Relaxed point defects in VTi8B18 (P6/mmm)

Each is one defect in a periodic cell, named by the atoms that it adds and removes. Nearby atoms may have rearranged, and its site needn't be the most stable one. Unless it was free, the lattice is the bulk crystal's, which may come from another functional.

One interstitial O atom (B126OTi56V7), relaxed in r2SCAN with the lattice free:
190
Lattice="6.0512 5.2405 0 1.5128 -7.8607 0 0 0 -28.8871" pbc="T T T"
B 1.418 -6.056 -27.573
B 1.512 -0.985 -27.573
B 1.514 0.874 -27.632
B 3.125 1.802 -27.573
B 1.512 -4.356 -27.4
B 4.543 -4.361 -27.4
B 3.03 -3.493 -27.384
B 6.051 -3.491 -27.384
B 3.03 -1.752 -27.4
B 6.046 -1.746 -27.4
B 4.538 -0.875 -27.384
B 4.55 0.87 -27.4
B 6.053 1.747 -27.397
B 6.045 3.487 -27.4
O 1.514 0.874 -26.22
Ti 1.509 -2.604 -25.781
Ti 4.54 -2.62 -25.771
Ti 6.069 -0.003 -25.781
Ti 4.529 2.608 -25.781
Ti 3.027 -5.129 -25.719
Ti 7.47 -2.675 -25.719
Ti 3.123 -0.055 -25.719
B 1.517 -6.112 -24.09
B 1.514 -4.357 -24.117
B 4.534 -4.365 -24.108
B 3.025 -3.479 -24.096
B 6.041 -3.502 -24.096
B 6.054 -1.752 -24.108
B 3.032 -1.742 -24.108
B 1.512 -0.872 -24.09
B 4.553 -0.879 -24.096
B 4.549 0.87 -24.117
B 3.028 1.744 -24.09
B 6.053 1.747 -24.127
B 6.045 3.489 -24.117
B 1.514 0.874 -23.927
Ti 3.026 -5.229 -22.476
Ti 1.51 -2.617 -22.495
Ti 4.54 -2.62 -22.491
Ti 3.037 -0.004 -22.476
Ti 6.057 0.003 -22.495
Ti 4.54 2.615 -22.495
Ti 6.044 5.235 -22.476
B 1.514 -6.113 -20.873
B 1.513 -4.365 -20.875
B 4.541 -4.366 -20.875
B 3.027 -3.493 -20.872
B 6.053 -3.493 -20.872
B 3.027 -1.748 -20.875
B 6.052 -1.746 -20.875
B 1.514 -0.873 -20.873
B 4.54 -0.873 -20.872
B 1.514 0.874 -20.865
B 4.542 0.874 -20.875
B 3.027 1.747 -20.873
B 6.053 1.747 -20.877
B 6.052 3.492 -20.875
Ti 3.027 -5.238 -19.264
Ti 1.514 -2.62 -19.266
Ti 4.54 -2.62 -19.264
Ti 0 -0.001 -19.264
Ti 3.029 0 -19.264
Ti 6.053 0.001 -19.266
Ti 4.54 2.621 -19.266
B 1.514 -6.113 -17.653
B 1.514 -4.367 -17.653
B 4.54 -4.367 -17.654
B 3.027 -3.493 -17.653
B 6.053 -3.493 -17.653
B 3.027 -1.746 -17.654
B 6.053 -1.746 -17.654
B 1.514 -0.873 -17.653
B 4.54 -0.873 -17.653
B 1.514 0.874 -17.653
B 4.54 0.874 -17.653
B 3.027 1.747 -17.653
B 6.053 1.747 -17.654
B 6.053 3.494 -17.653
Ti 3.027 -5.24 -16.043
Ti 1.515 -2.62 -16.042
Ti 4.54 -2.62 -16.042
Ti 0.001 0.001 -16.043
Ti 3.027 0 -16.043
Ti 6.053 0 -16.042
Ti 4.54 2.621 -16.042
B 1.514 -6.113 -14.431
B 1.514 -4.367 -14.432
B 4.54 -4.367 -14.432
B 3.027 -3.493 -14.431
B 6.053 -3.493 -14.431
B 3.027 -1.746 -14.432
B 6.053 -1.746 -14.432
B 1.514 -0.873 -14.431
B 4.54 -0.873 -14.431
B 1.514 0.874 -14.431
B 4.54 0.874 -14.432
B 3.027 1.747 -14.431
B 6.053 1.747 -14.432
B 6.053 3.494 -14.432
Ti 3.027 -5.24 -12.821
Ti 1.515 -2.62 -12.821
Ti 4.54 -2.62 -12.821
Ti 0.001 0 -12.821
Ti 3.027 0 -12.821
Ti 6.052 0 -12.821
Ti 4.54 2.621 -12.821
B 1.514 -6.114 -11.209
B 1.514 -4.367 -11.21
B 4.54 -4.367 -11.21
B 3.027 -3.493 -11.209
B 6.053 -3.493 -11.209
B 3.027 -1.746 -11.21
B 6.053 -1.746 -11.21
B 1.514 -0.873 -11.209
B 4.54 -0.873 -11.209
B 1.514 0.874 -11.209
B 4.54 0.874 -11.21
B 3.027 1.747 -11.209
B 6.053 1.747 -11.21
B 6.053 3.494 -11.21
Ti 3.027 -5.24 -9.599
Ti 1.514 -2.62 -9.599
Ti 4.54 -2.62 -9.599
Ti 0.002 0 -9.599
Ti 3.027 0.001 -9.599
Ti 6.053 0 -9.599
Ti 4.54 2.621 -9.599
B 1.514 -6.113 -7.99
B 1.514 -4.367 -7.99
B 4.54 -4.367 -7.99
B 3.027 -3.493 -7.99
B 6.053 -3.493 -7.99
B 3.027 -1.746 -7.99
B 6.053 -1.746 -7.99
B 1.514 -0.873 -7.99
B 4.54 -0.873 -7.99
B 1.514 0.874 -7.99
B 4.54 0.874 -7.99
B 3.027 1.747 -7.99
B 6.053 1.747 -7.989
B 6.053 3.494 -7.99
Ti 3.027 -5.24 -6.378
Ti 1.514 -2.62 -6.378
Ti 4.54 -2.62 -6.378
Ti 0.002 0 -6.378
Ti 3.027 0.001 -6.378
Ti 6.053 0.001 -6.378
Ti 4.54 2.62 -6.378
B 1.515 -6.114 -4.772
B 1.514 -4.368 -4.773
B 4.54 -4.366 -4.773
B 3.027 -3.493 -4.772
B 6.053 -3.493 -4.772
B 3.028 -1.746 -4.773
B 6.053 -1.747 -4.773
B 1.514 -0.873 -4.772
B 4.54 -0.873 -4.772
B 1.514 0.874 -4.772
B 4.539 0.875 -4.773
B 3.027 1.747 -4.772
B 6.053 1.747 -4.773
B 6.054 3.494 -4.773
Ti 4.54 -2.62 -3.151
Ti 3.026 -5.239 -3.149
Ti 1.515 -2.619 -3.148
Ti 0.001 -0.001 -3.149
Ti 3.028 0.001 -3.149
Ti 6.053 -0.001 -3.148
Ti 4.539 2.621 -3.148
B 1.512 -6.113 -1.575
B 1.514 -4.369 -1.579
B 4.542 -4.364 -1.572
B 3.029 -3.491 -1.571
B 6.05 -3.493 -1.571
B 3.029 -1.75 -1.572
B 6.049 -1.746 -1.572
B 1.515 -0.875 -1.575
B 4.541 -0.876 -1.571
B 1.514 0.874 -1.57
B 4.538 0.876 -1.579
B 3.028 1.749 -1.575
B 6.053 1.747 -1.576
B 6.055 3.495 -1.579
V 1.51 -2.645 -0.05
V 6.033 0.017 -0.05
V 4.564 2.629 -0.05
V 3.032 -5.218 -0.035
V 4.54 -2.62 -0.03
V 7.544 -2.627 -0.035
V 3.044 -0.015 -0.035
